Relaxed structures from a DFT study of a neutral Sb atom on As's site in clean GaAs(001)-c(4×4)β

They can include metastable forms and reference structures, such as a clean host or a free molecule. Learned potentials proposed many of the starting structures, and made any amorphous part.

A slab (As61Ga48H12Sb), relaxed in r2SCAN+rVV10 with the first 28 atoms held:
122
Lattice="11.2954 0 0 0 11.2954 0 0 0 32.5" pbc="T T F"
H 3.413 0.589 6
H 9.061 0.589 6
H 5.058 2.235 6
H 10.706 2.235 6
H 0.589 3.413 6
H 6.237 3.413 6
H 3.413 6.237 6
H 9.061 6.237 6
H 5.058 7.882 6
H 10.706 7.882 6
H 0.589 9.061 6
H 6.237 9.061 6
As 4.236 1.412 6.994
As 9.883 1.412 6.994
As 1.412 4.236 6.994
As 7.06 4.236 6.994
As 4.236 7.06 6.994
As 9.883 7.06 6.994
As 1.412 9.883 6.994
As 7.06 9.883 6.994
Ga 0 0 8.406
Ga 5.648 0 8.406
Ga 2.824 2.824 8.406
Ga 8.472 2.824 8.406
Ga 0 5.648 8.406
Ga 5.648 5.648 8.406
Ga 2.824 8.472 8.406
Ga 8.472 8.472 8.406
As 1.424 1.373 9.804
As 7.07 1.373 9.823
As 4.197 4.245 9.826
As 9.847 4.247 9.817
As 1.423 7.021 9.825
As 7.072 7.021 9.802
As 4.196 9.893 9.817
As 9.845 9.895 9.826
Ga 5.612 2.782 11.21
Ga 11.274 2.788 11.185
Ga 8.399 5.589 11.249
Ga 5.609 8.417 11.183
Ga 11.258 8.434 11.212
Ga 2.749 5.573 11.278
Ga 2.734 11.218 11.252
Ga 8.395 11.224 11.276
As 4.163 1.359 12.611
As 9.868 1.374 12.609
As 4.195 7.018 12.631
As 9.835 7.011 12.632
As 1.34 4.168 12.678
As 7 4.199 12.652
As 1.352 9.817 12.679
As 6.987 9.786 12.651
Ga 8.511 2.85 14.003
Ga 5.504 11.162 14.003
Ga 2.77 2.755 14.07
Ga 5.593 5.61 14.07
Ga 11.234 5.609 14.077
Ga 2.78 8.403 14.077
Ga 8.421 8.402 14.071
Ga 11.243 11.257 14.071
As 1.362 1.355 15.502
Sb 7.011 1.354 15.472
As 4.155 4.21 15.468
As 9.848 4.212 15.523
As 1.362 7.002 15.474
As 7.01 7.002 15.504
As 4.159 9.805 15.523
As 9.852 9.808 15.469
Ga 5.51 2.84 16.95
Ga 11.253 2.766 16.932
Ga 2.749 5.593 16.888
Ga 8.403 5.603 16.948
Ga 5.609 8.406 16.939
Ga 11.264 8.416 16.88
Ga 2.759 11.244 16.941
Ga 8.502 11.169 16.961
As 1.389 4.177 18.338
As 4.152 6.98 18.322
As 9.863 7.032 18.322
As 1.325 9.83 18.338
As 9.862 1.324 18.356
As 4.154 1.393 18.355
As 6.974 4.173 18.353
As 7.035 9.834 18.354
Ga 8.41 2.738 19.725
Ga 11.266 5.598 19.725
Ga 2.747 8.411 19.724
Ga 5.601 11.272 19.725
Ga 2.753 2.767 19.822
Ga 5.508 5.527 19.752
Ga 8.504 8.481 19.752
Ga 11.259 11.242 19.823
As 7.006 7.004 20.955
As 9.896 4.111 21.076
As 4.115 9.899 21.076
As 1.359 1.356 21.227
As 7.006 1.356 21.196
As 1.359 7.004 21.192
As 4.144 4.148 21.317
As 9.868 9.862 21.318
Ga 8.419 5.58 22.262
Ga 5.592 8.429 22.261
Ga 8.52 0.147 22.701
Ga 5.492 2.567 22.7
Ga 11.238 2.766 22.654
Ga 2.565 5.493 22.702
Ga 0.151 8.515 22.701
Ga 2.773 11.243 22.655
As 7.066 4.3 23.804
As 9.707 6.939 23.796
As 4.305 7.069 23.795
As 6.945 9.709 23.803
As 4.098 1.265 24.246
As 9.914 1.449 24.247
As 1.263 4.094 24.243
As 1.454 9.914 24.243
As 6.098 6.101 25.241
As 7.915 7.91 25.241
As 8.797 3.381 25.327
As 10.628 5.214 25.324
As 3.384 8.794 25.323
As 5.215 10.628 25.327

A slab (As61Ga48H12Sb), relaxed in r2SCAN+rVV10 with the first 28 atoms held:
122
Lattice="11.2954 0 0 0 11.2954 0 0 0 32.5" pbc="T T F"
H 3.413 0.589 6
H 9.061 0.589 6
H 5.058 2.235 6
H 10.706 2.235 6
H 0.589 3.413 6
H 6.237 3.413 6
H 3.413 6.237 6
H 9.061 6.237 6
H 5.058 7.882 6
H 10.706 7.882 6
H 0.589 9.061 6
H 6.237 9.061 6
As 4.236 1.412 6.994
As 9.883 1.412 6.994
As 1.412 4.236 6.994
As 7.06 4.236 6.994
As 4.236 7.06 6.994
As 9.883 7.06 6.994
As 1.412 9.883 6.994
As 7.06 9.883 6.994
Ga 0 0 8.406
Ga 5.648 0 8.406
Ga 2.824 2.824 8.406
Ga 8.472 2.824 8.406
Ga 0 5.648 8.406
Ga 5.648 5.648 8.406
Ga 2.824 8.472 8.406
Ga 8.472 8.472 8.406
As 1.423 1.373 9.82
As 7.072 1.372 9.807
As 4.199 4.246 9.824
As 9.845 4.246 9.818
As 1.424 7.021 9.808
As 7.07 7.021 9.819
As 4.197 9.895 9.818
As 9.845 9.892 9.825
Ga 5.627 2.785 11.195
Ga 11.258 2.785 11.2
Ga 5.609 8.434 11.2
Ga 11.258 8.417 11.195
Ga 2.75 5.589 11.262
Ga 8.398 5.573 11.266
Ga 2.749 11.222 11.266
Ga 8.381 11.22 11.261
As 4.217 1.36 12.609
As 9.814 1.373 12.61
As 4.196 7.021 12.632
As 9.834 7.008 12.632
As 1.34 4.192 12.655
As 6.999 4.175 12.675
As 1.352 9.793 12.655
As 6.987 9.811 12.675
Ga 2.85 2.829 13.993
Ga 11.165 11.182 13.994
Ga 8.43 2.774 14.079
Ga 5.604 5.62 14.069
Ga 11.223 5.598 14.079
Ga 2.79 8.413 14.079
Ga 8.41 8.392 14.069
Ga 5.583 11.238 14.079
Sb 1.364 1.354 15.506
As 7.01 1.355 15.47
As 4.203 4.209 15.468
As 9.801 4.211 15.525
As 1.362 7.002 15.471
As 7.01 7.002 15.505
As 4.206 9.806 15.525
As 9.804 9.809 15.468
Ga 5.59 2.763 16.874
Ga 2.758 5.584 16.883
Ga 5.619 8.398 16.942
Ga 11.254 8.426 16.874
Ga 8.421 11.247 16.882
Ga 11.174 2.843 17.013
Ga 8.393 5.612 16.951
Ga 2.839 11.166 17.024
As 6.976 4.146 18.327
As 4.15 6.977 18.321
As 9.865 7.035 18.321
As 7.034 9.861 18.327
As 9.804 1.328 18.355
As 4.211 1.389 18.355
As 1.388 4.207 18.362
As 1.326 9.8 18.363
Ga 8.392 2.74 19.746
Ga 5.506 5.507 19.728
Ga 11.268 5.62 19.747
Ga 2.744 8.388 19.747
Ga 8.505 8.502 19.728
Ga 5.619 11.269 19.746
Ga 2.77 2.766 19.801
Ga 11.241 11.243 19.801
As 7.006 7.004 20.92
As 9.894 4.116 21.077
As 4.117 9.894 21.077
As 1.358 1.356 21.197
As 7.006 1.356 21.223
As 1.359 7.004 21.224
As 4.146 4.145 21.312
As 9.866 9.865 21.313
Ga 5.596 8.417 22.25
Ga 8.415 5.593 22.251
Ga 11.245 2.765 22.642
Ga 2.766 11.243 22.642
Ga 8.528 0.145 22.71
Ga 5.484 2.568 22.709
Ga 2.57 5.481 22.711
Ga 0.146 8.526 22.71
As 7.065 4.307 23.794
As 9.703 6.944 23.792
As 4.309 7.065 23.791
As 6.946 9.702 23.794
As 4.083 1.264 24.244
As 9.928 1.45 24.244
As 1.265 4.082 24.245
As 1.451 9.925 24.244
As 6.1 6.1 25.243
As 7.912 7.91 25.243
As 8.8 3.382 25.314
As 10.63 5.213 25.314
As 3.382 8.796 25.314
As 5.212 10.628 25.314
